Relaxed crystal structures

V5W3O20 (P1), relaxed in r2SCAN+U:
{"group": "P1", "cell": {"a": 3.942, "b": 7.429, "c": 12.673, "alpha": 73.14, "beta": 89.31, "gamma": 89.91}, "sites": [["V", "1a", 0, 0, 0], ["V", "1a", 0.0118, 0.5112, 0.9829], ["V", "1a", 0.0206, 0.0081, 0.4862], ["V", "1a", 0.8245, 0.3417, 0.8028], ["V", "1a", 0.8318, 0.8564, 0.2914], ["W", "1a", 0.8414, 0.8564, 0.7863], ["W", "1a", 0.8494, 0.3599, 0.2839], ["W", "1a", 0.9937, 0.5047, 0.5007], ["O", "1a", 0.3986, 0.8546, 0.7892], ["O", "1a", 0.4048, 0.3576, 0.2916], ["O", "1a", 0.4067, 0.0088, 0.9874], ["O", "1a", 0.4238, 0.3529, 0.7936], ["O", "1a", 0.4251, 0.857, 0.29], ["O", "1a", 0.4179, 0.507, 0.9887], ["O", "1a", 0.4264, 0.0067, 0.4909], ["O", "1a", 0.438, 0.5054, 0.4963], ["O", "1a", 0.9097, 0.0988, 0.8083], ["O", "1a", 0.9094, 0.2671, 0.9533], ["O", "1a", 0.915, 0.5886, 0.8207], ["O", "1a", 0.9122, 0.4328, 0.1404], ["O", "1a", 0.9168, 0.7842, 0.9524], ["O", "1a", 0.9157, 0.9225, 0.6413], ["O", "1a", 0.9227, 0.7666, 0.4573], ["O", "1a", 0.9228, 0.2787, 0.4628], ["O", "1a", 0.9239, 0.5837, 0.3253], ["O", "1a", 0.9273, 0.4377, 0.6468], ["O", "1a", 0.9268, 0.9329, 0.1365], ["O", "1a", 0.926, 0.0974, 0.3239]]}

HfV11O30 (Pm), relaxed in r2SCAN+U:
{"group": "Pm", "cell": {"a": 11.727, "b": 10.764, "c": 4.269, "beta": 89.51}, "sites": [["Hf", "1a", 0.1078, 0, 0.029], ["V", "2c", 0.101, 0.339, 0.1028], ["V", "1a", 0.4164, 0, 0.1337], ["V", "2c", 0.3976, 0.3336, 0.1112], ["V", "2c", 0.8951, 0.1717, 0.8923], ["V", "1b", 0.8925, 0.5, 0.8856], ["V", "2c", 0.6029, 0.1702, 0.8948], ["V", "1b", 0.5993, 0.5, 0.8878], ["O", "1a", 0.115, 0, 0.522], ["O", "2c", 0.1002, 0.3411, 0.4723], ["O", "1a", 0.4141, 0, 0.5034], ["O", "2c", 0.3953, 0.3343, 0.4803], ["O", "2c", 0.8951, 0.171, 0.5228], ["O", "1b", 0.8921, 0.5, 0.5163], ["O", "2c", 0.6057, 0.1703, 0.5261], ["O", "1b", 0.6003, 0.5, 0.5186], ["O", "1a", 0.9255, 0, 0.9787], ["O", "2c", 0.9264, 0.3379, 0.997], ["O", "1a", 0.5768, 0, 0.9975], ["O", "2c", 0.5669, 0.3354, 0.9955], ["O", "2c", 0.0614, 0.179, 0.002], ["O", "1b", 0.0671, 0.5, -0.0135], ["O", "2c", 0.4388, 0.1678, 0.0194], ["O", "1b", 0.4297, 0.5, 0.0076], ["O", "1a", 0.2729, 0, 1.0323], ["O", "2c", 0.2503, 0.3312, 1.0093], ["O", "2c", 0.7492, 0.1732, 0.0011], ["O", "1b", 0.7455, 0.5, -0.012]]}

HfVO5 (P2/c), relaxed in r2SCAN+U:
{"group": "P2/n", "cell": {"a": 6.791, "b": 4.245, "c": 6.859, "beta": 90.04}, "sites": [["Hf", "2e", 0.25, 0.7647, 0.25], ["V", "2f", 0.25, 0.547, 0.75], ["O", "2e", 0.25, 0.2663, 0.25], ["O", "4g", 0.2832, 0.7743, 0.55], ["O", "4g", 0.542, 0.6789, 0.2163]]}

Ca5V3O13 (P63/m), relaxed in HSE06:
{"group": "P6_3/m", "cell": {"a": 9.992, "c": 6.817}, "sites": [["Ca", "4f", "1/3", "2/3", 0.0031], ["Ca", "6h", 0.2581, 0.0231, 0.25], ["V", "6h", 0.4064, 0.377, 0.25], ["O", "6h", 0.347, 0.5073, 0.25], ["O", "6h", 0.6047, 0.4662, 0.25], ["O", "12i", 0.3403, 0.2567, 0.0543], ["O", "2a", 0, 0, 0.25]]}

Ca5V3O12(OH) (P63), no spin, relaxed in r2SCAN+U:
{"group": "P6_3", "cell": {"a": 9.868, "c": 6.882}, "sites": [["Ca", "2b", "1/3", "2/3", 0.003], ["Ca", "2b", "1/3", "2/3", 0.4975], ["Ca", "6c", 0.2529, 0.0132, 0.2504], ["V", "6c", 0.4035, 0.3732, 0.2497], ["O", "6c", 0.3352, 0.5004, 0.2489], ["O", "6c", 0.6056, 0.4689, 0.2521], ["O", "6c", 0.3424, 0.2523, 0.0531], ["O", "6c", 0.3364, 0.2496, 0.444], ["O", "2a", 0, 0, 0.2199], ["H", "2a", 0, 0, 0.0793]]}

CoVO4 (P2/c), relaxed in r2SCAN+U:
{"group": "P2/c", "cell": {"a": 4.279, "b": 5.349, "c": 4.73, "beta": 89.6}, "sites": [["Co", "2f", 0.5, 0.6426, 0.25], ["V", "2e", 0, 0.1692, 0.25], ["O", "4g", 0.2295, 0.8824, 0.4255], ["O", "4g", 0.2653, 0.3822, 0.4148]]}

CoVO4 (Pnma), relaxed in r2SCAN+U:
{"group": "Pnma", "cell": {"a": 9.114, "b": 5.776, "c": 4.796}, "sites": [["Co", "4a", 0, 0, 0], ["V", "4c", 0.188, 0.25, 0.4836], ["O", "4c", 0.1064, 0.25, 0.8262], ["O", "4c", 0.3804, 0.25, 0.3868], ["O", "8d", 0.1226, 0.0232, 0.3129]]}
